Relaxed structures from a DFT study of interstitial Rh in HfO2 (P21/c)

They can include metastable forms and reference structures, such as a clean host or a free molecule. Learned potentials proposed many of the starting structures, and made any amorphous part.

A periodic cell (Hf48O96Rh, charge +1), relaxed in HSE06:
145
Lattice="-4.2489 10.3633 -5.2169 4.2489 10.3633 5.2169 11.0918 -5.1816 -5.2374" pbc="T T T"
Hf 7.748 5.394 -8.935
O 6.18 6.517 -7.967
O 6.658 9.03 -7.751
O 6.656 3.849 -7.749
O 8.477 11.236 -7.052
O 8.476 0.858 -7.048
O 3.367 6.043 -7.03
O 8.481 6.049 -7.04
Hf 5.1 4.975 -6.767
Hf 5.085 10.146 -6.769
Hf 7.283 2.365 -6.336
Hf 2.191 7.55 -6.311
Hf 7.308 7.562 -6.333
O 8.985 3.443 -6.054
O 9.021 -1.731 -6.043
O 3.946 3.475 -6.022
O -1.206 8.639 -6.027
O 3.915 8.633 -6.048
O 9.024 8.646 -6.047
O 10.85 -3.927 -5.367
O 10.845 1.232 -5.351
O 5.741 6.44 -5.357
O 5.751 11.622 -5.364
O 10.855 11.622 -5.361
O 5.721 1.247 -5.343
O 0.62 6.442 -5.328
O 10.8 6.441 -5.305
O 0.618 11.605 -5.318
O 6.231 9.112 -5.155
O 6.237 3.929 -5.122
O 11.212 3.882 -5.08
O 1.108 9.103 -5.098
O 8.069 12.097 -4.453
O 8.012 1.701 -4.444
O 2.937 6.907 -4.423
O 8.026 6.922 -4.418
O -2.177 12.082 -4.418
O 2.93 12.067 -4.407
Hf 9.767 -2.375 -4.154
Hf 4.669 7.969 -4.175
Hf 9.783 13.182 -4.163
Hf 4.674 2.811 -4.13
Hf 9.702 2.772 -4.144
Hf -0.467 7.983 -4.134
Hf 9.748 7.997 -4.15
Hf -0.46 13.161 -4.131
Hf 4.65 13.164 -4.144
Hf 6.925 10.581 -3.769
Hf 6.858 0.2 -3.698
Hf 11.986 0.213 -3.726
Hf 1.767 5.405 -3.699
Hf 6.87 5.393 -3.712
Hf 1.766 10.553 -3.7
Hf 11.989 10.577 -3.715
Hf 6.873 15.756 -3.697
Hf 11.762 5.366 -3.592
O 8.625 9.525 -3.451
O 8.591 -0.867 -3.436
O 3.482 4.318 -3.417
O 8.587 4.317 -3.415
O -1.622 9.498 -3.408
O 3.528 9.502 -3.438
O 3.48 14.667 -3.413
O 8.592 14.67 -3.432
O 5.363 11.688 -2.783
O 5.302 1.327 -2.716
O 10.424 1.336 -2.748
O 0.189 6.519 -2.716
O 5.297 6.51 -2.734
O 10.322 6.548 -2.678
O 0.228 11.69 -2.687
O 10.418 11.701 -2.748
O 5.3 16.872 -2.715
O 5.885 8.991 -2.571
O 5.777 -1.341 -2.498
O 0.677 3.839 -2.512
O 5.788 3.838 -2.501
O 10.844 3.851 -2.466
O 0.686 9.033 -2.472
O 10.91 9.029 -2.515
O 0.668 14.208 -2.495
O 5.783 14.203 -2.501
O 2.488 0.86 -1.821
O 7.615 0.87 -1.817
O 2.492 6.049 -1.8
O 7.582 6.014 -1.797
O 12.678 6.037 -1.811
O 7.62 11.222 -1.834
O 2.599 11.271 -1.82
O 2.495 16.403 -1.804
Hf 4.444 10.173 -1.657
Hf 4.21 -0.218 -1.531
Hf -0.901 4.953 -1.53
Hf 4.217 4.962 -1.534
Hf 9.282 4.959 -1.48
Hf -0.912 10.132 -1.499
Hf 9.337 10.146 -1.537
Hf -0.904 15.339 -1.531
Hf 4.221 15.326 -1.522
Hf 1.333 2.375 -1.094
Hf 6.424 2.358 -1.085
Hf 11.557 2.375 -1.105
Hf 1.295 7.537 -1.086
Hf 6.459 7.542 -1.099
Hf 11.538 7.57 -1.073
Hf 1.285 12.776 -1.074
Hf 6.505 12.767 -1.105
Hf 1.326 17.923 -1.097
O 3.094 8.603 -0.876
O 3.053 3.448 -0.809
O 8.138 3.442 -0.796
O 13.277 3.472 -0.842
O 8.181 8.617 -0.83
O 3.038 13.804 -0.802
O 4.995 11.658 -0.168
O 4.872 6.436 -0.114
O 9.976 6.427 -0.093
Rh 2.558 10.36 -0.006
O 0.246 3.916 0.1
O 5.352 3.918 0.112
O 10.456 3.917 0.116
O 5.407 9.098 0.056
O 10.466 9.099 0.108
O 0.243 14.285 0.102
O 5.362 14.307 0.102
O 0.248 19.479 0.09
O 2.077 6.917 0.791
O 7.183 6.893 0.798
O 12.292 6.906 0.8
O 7.222 12.096 0.806
O 2.062 17.273 0.797
O 2.021 12.118 0.865
Hf 3.83 7.945 1.062
Hf 8.899 7.977 1.084
Hf 3.82 13.184 1.075
Hf 6.018 5.382 1.52
Hf 6.027 10.588 1.488
O 2.62 4.318 1.793
O 2.516 9.45 1.808
O 7.725 9.49 1.791
O 2.623 14.672 1.789
O 4.447 6.512 2.483
O 4.429 11.687 2.46
O 4.887 9.031 2.676
Hf 3.349 10.168 3.689

A periodic cell (Hf48O96Rh, net moment 1 μB), relaxed in HSE06:
145
Lattice="-4.2489 10.3633 -5.2169 4.2489 10.3633 5.2169 11.0918 -5.1816 -5.2374" pbc="T T T"
Hf 7.675 5.405 -8.825
O 6.138 6.541 -7.895
O 6.624 3.859 -7.698
O 6.655 9.035 -7.722
O 8.477 0.892 -7.06
O 3.347 6.046 -7.03
O 8.49 6.079 -7.026
O 8.49 11.241 -7.049
Hf 5.082 10.148 -6.752
Hf 5.058 4.973 -6.728
Hf 7.305 2.383 -6.318
Hf 2.183 7.551 -6.309
Hf 7.289 7.57 -6.289
O -1.033 8.401 -6.159
O 8.996 -1.685 -6.028
O 3.899 3.469 -6.031
O 9.011 3.485 -6.015
O 3.911 8.634 -6.034
O 9.009 8.648 -6.018
O 5.75 1.262 -5.364
O 10.849 1.266 -5.36
O 10.852 6.436 -5.351
O 0.658 11.636 -5.354
O 5.751 11.619 -5.351
O 10.846 11.601 -5.359
O 10.714 -3.865 -5.288
O 0.642 6.401 -5.327
O 5.731 6.432 -5.316
O 6.206 3.923 -5.1
O 1.12 9.117 -5.114
O 6.213 9.101 -5.112
O 8.061 1.725 -4.441
O 2.936 6.892 -4.425
O 8.043 6.899 -4.413
O -2.179 12.031 -4.446
O 2.952 12.082 -4.426
O 8.048 12.085 -4.439
Hf 4.667 13.164 -4.154
Hf 9.751 -2.37 -4.137
Hf 4.648 2.799 -4.149
Hf 9.772 2.816 -4.149
Hf -0.46 7.974 -4.148
Hf 4.644 7.981 -4.136
Hf 9.767 7.981 -4.148
Hf -0.464 13.166 -4.146
Hf 9.746 13.169 -4.15
Hf 6.901 0.215 -3.737
Hf 11.983 0.216 -3.713
Hf 1.753 5.388 -3.705
Hf 6.866 5.394 -3.69
Hf 11.995 5.398 -3.711
Hf 1.765 10.583 -3.708
Hf 6.875 10.573 -3.714
Hf 11.971 10.577 -3.721
Hf 6.867 15.768 -3.712
O 8.603 -0.842 -3.424
O 3.458 4.28 -3.408
O 8.587 4.309 -3.415
O -1.678 9.434 -3.362
O 3.476 9.489 -3.418
O 8.591 9.488 -3.43
O 3.492 14.666 -3.441
O 8.59 14.687 -3.424
O 5.367 1.329 -2.765
O 10.427 1.341 -2.742
O 0.185 6.521 -2.738
O 5.3 6.516 -2.722
O 10.42 6.516 -2.736
O 0.185 11.68 -2.738
O 5.307 11.691 -2.739
O 10.416 11.705 -2.75
O 5.291 16.872 -2.729
O 5.832 -1.35 -2.536
O 5.773 3.845 -2.498
O 0.645 3.862 -2.513
O 10.907 3.853 -2.519
O 0.677 9.028 -2.508
O 5.787 9.027 -2.506
O 10.897 9.032 -2.52
O 0.663 14.185 -2.517
O 5.794 14.207 -2.523
O 2.734 1.184 -2.02
O 7.626 11.24 -1.852
O 7.624 0.868 -1.817
O 7.609 6.046 -1.802
O 2.5 6.065 -1.831
O 12.733 6.07 -1.827
O 2.499 11.227 -1.814
O 2.471 16.306 -1.811
Hf 4.329 -0.189 -1.592
Hf -0.911 4.979 -1.53
Hf 4.203 4.96 -1.527
Hf 9.34 4.973 -1.539
Hf -0.884 10.138 -1.525
Hf 4.218 10.142 -1.532
Hf 9.33 10.148 -1.544
Hf -0.902 15.307 -1.529
Hf 4.236 15.309 -1.539
Hf 1.275 2.409 -1.075
Hf 6.465 2.382 -1.102
Hf 11.565 2.382 -1.112
Hf 1.327 7.557 -1.097
Hf 6.433 7.557 -1.091
Hf 11.551 7.567 -1.099
Hf 1.325 12.729 -1.096
Hf 6.44 12.73 -1.121
Hf 1.346 17.817 -1.124
O 8.174 3.461 -0.819
O 13.281 3.472 -0.818
O 3.045 8.642 -0.803
O 8.151 8.645 -0.813
O 3.054 13.801 -0.822
Rh 1.89 -0.174 -0.746
O 2.99 3.531 -0.745
O 4.87 6.431 -0.122
O 9.976 6.444 -0.127
O 4.878 11.617 -0.128
O 0.226 3.938 0.11
O 5.35 3.914 0.099
O 10.48 3.932 0.089
O 0.248 9.108 0.108
O 5.356 9.111 0.104
O 10.458 9.114 0.085
O 0.242 14.278 0.103
O 5.36 14.267 0.096
O 0.239 19.463 0.15
O 7.221 12.041 0.695
O 2.074 6.889 0.793
O 7.17 6.907 0.811
O 12.259 6.936 0.808
O 2.071 12.08 0.794
O 2.065 17.257 0.782
Hf 3.786 7.982 1.079
Hf 8.894 7.987 1.074
Hf 3.777 13.177 1.07
Hf 6.013 5.368 1.496
Hf 6.025 10.616 1.489
O 2.583 4.269 1.831
O 2.619 9.495 1.811
O 7.733 9.51 1.791
O 2.595 14.675 1.797
O 4.442 6.479 2.478
O 4.448 11.705 2.475
O 4.918 8.976 2.712
Hf 3.368 10.177 3.701

A periodic cell (Hf48O96Rh, charge -1), relaxed in HSE06:
145
Lattice="-4.2489 10.3633 -5.2169 4.2489 10.3633 5.2169 11.0918 -5.1816 -5.2374" pbc="T T T"
Hf 7.752 5.399 -8.915
O 6.164 6.519 -7.944
O 6.655 3.855 -7.727
O 6.654 9.03 -7.731
O 8.481 11.251 -7.055
O 8.478 0.871 -7.021
O 3.361 6.04 -7.016
O 8.488 6.072 -7.036
Hf 5.092 4.973 -6.751
Hf 5.091 10.145 -6.757
Hf 7.326 2.392 -6.317
Hf 2.188 7.559 -6.306
Hf 7.31 7.561 -6.308
O 9.031 -1.735 -6.041
O 3.929 3.456 -6.032
O 9.037 3.475 -6.033
O -1.202 8.635 -6.04
O 3.913 8.636 -6.032
O 8.985 8.687 -6.016
O 10.854 1.249 -5.358
O 5.75 11.625 -5.36
O 10.84 11.634 -5.356
O 10.855 -3.925 -5.341
O 5.757 1.259 -5.34
O 0.622 6.431 -5.339
O 5.727 6.439 -5.336
O 10.664 6.517 -5.281
O 0.631 11.612 -5.334
O 6.232 3.933 -5.117
O 1.118 9.11 -5.135
O 6.208 9.119 -5.122
O 2.966 12.041 -4.484
O 8.054 1.735 -4.42
O 2.925 6.908 -4.403
O 7.997 6.95 -4.389
O -2.182 12.094 -4.409
O 8.054 12.094 -4.432
Hf 9.767 2.82 -4.157
Hf -0.474 7.966 -4.159
Hf 9.774 -2.383 -4.148
Hf 4.674 2.799 -4.144
Hf 4.653 7.987 -4.133
Hf 9.756 7.996 -4.121
Hf -0.457 13.17 -4.128
Hf 4.652 13.157 -4.148
Hf 9.772 13.175 -4.147
Hf 6.884 0.212 -3.712
Hf 11.985 0.218 -3.716
Hf 1.77 5.367 -3.715
Hf 6.874 5.405 -3.7
Hf 11.991 5.45 -3.684
Hf 1.766 10.585 -3.688
Hf 6.898 10.58 -3.722
Hf 11.981 10.58 -3.706
Hf 6.869 15.759 -3.692
O 8.603 -0.867 -3.437
O 3.504 4.303 -3.435
O 8.593 4.325 -3.424
O -1.648 9.501 -3.425
O 3.493 9.504 -3.418
O 8.603 9.532 -3.41
O 3.471 14.646 -3.404
O 8.592 14.678 -3.421
O 5.315 1.326 -2.73
O 10.42 1.339 -2.749
O 0.202 6.451 -2.739
O 5.298 6.505 -2.719
O 10.397 6.54 -2.681
O 0.186 11.696 -2.749
O 5.362 11.693 -2.749
O 10.425 11.709 -2.732
O 5.304 16.878 -2.719
O 0.592 8.895 -2.603
O 5.799 -1.339 -2.512
O 0.675 3.815 -2.503
O 5.801 3.837 -2.507
O 10.892 3.856 -2.508
O 5.841 9.008 -2.526
O 10.91 9.04 -2.496
O 0.653 14.197 -2.486
O 5.783 14.205 -2.499
O 2.721 11.5 -1.952
O 2.505 0.862 -1.801
O 7.627 0.864 -1.836
O 2.484 5.941 -1.808
O 7.606 6.04 -1.8
O 12.727 6.034 -1.777
O 7.622 11.231 -1.799
O 2.496 16.41 -1.805
Hf 4.325 10.165 -1.558
Hf 4.231 -0.221 -1.529
Hf 4.242 4.94 -1.528
Hf -0.894 4.963 -1.523
Hf 9.336 4.971 -1.527
Hf -0.837 10.177 -1.531
Hf 9.337 10.151 -1.525
Hf -0.899 15.326 -1.517
Hf 4.205 15.308 -1.516
Hf 1.331 2.366 -1.082
Hf 6.449 2.358 -1.099
Hf 11.557 2.385 -1.11
Hf 1.35 7.466 -1.145
Hf 6.439 7.545 -1.082
Hf 11.553 7.556 -1.086
Hf 6.459 12.746 -1.087
Hf 1.319 17.921 -1.094
Hf 1.287 12.702 -1.002
O 3.27 8.364 -0.942
O 3.064 3.435 -0.815
O 8.161 3.461 -0.812
O 13.272 3.463 -0.809
O 8.169 8.627 -0.813
Rh 1.879 10.065 -0.811
O 3.023 13.855 -0.747
O 4.907 6.387 -0.097
O 9.987 6.431 -0.099
O 4.903 11.639 -0.106
O 0.249 3.922 0.112
O 5.37 3.897 0.113
O 10.466 3.924 0.109
O 0.257 9.096 0.119
O 5.391 9.116 0.12
O 10.471 9.104 0.105
O 0.21 14.321 0.124
O 5.37 14.287 0.102
O 0.242 19.475 0.111
O 2.067 6.903 0.785
O 7.189 6.891 0.811
O 12.291 6.911 0.811
O 7.205 12.085 0.804
O 2.04 17.279 0.806
O 1.961 12.294 0.993
Hf 3.796 7.97 1.071
Hf 8.902 7.981 1.083
Hf 3.775 13.187 1.106
Hf 6.007 5.375 1.531
Hf 6.015 10.584 1.523
O 2.608 4.314 1.802
O 2.607 9.463 1.835
O 7.739 9.499 1.797
O 2.643 14.746 1.809
O 4.44 6.515 2.487
O 4.436 11.681 2.498
O 4.934 9.025 2.716
Hf 3.362 10.141 3.7
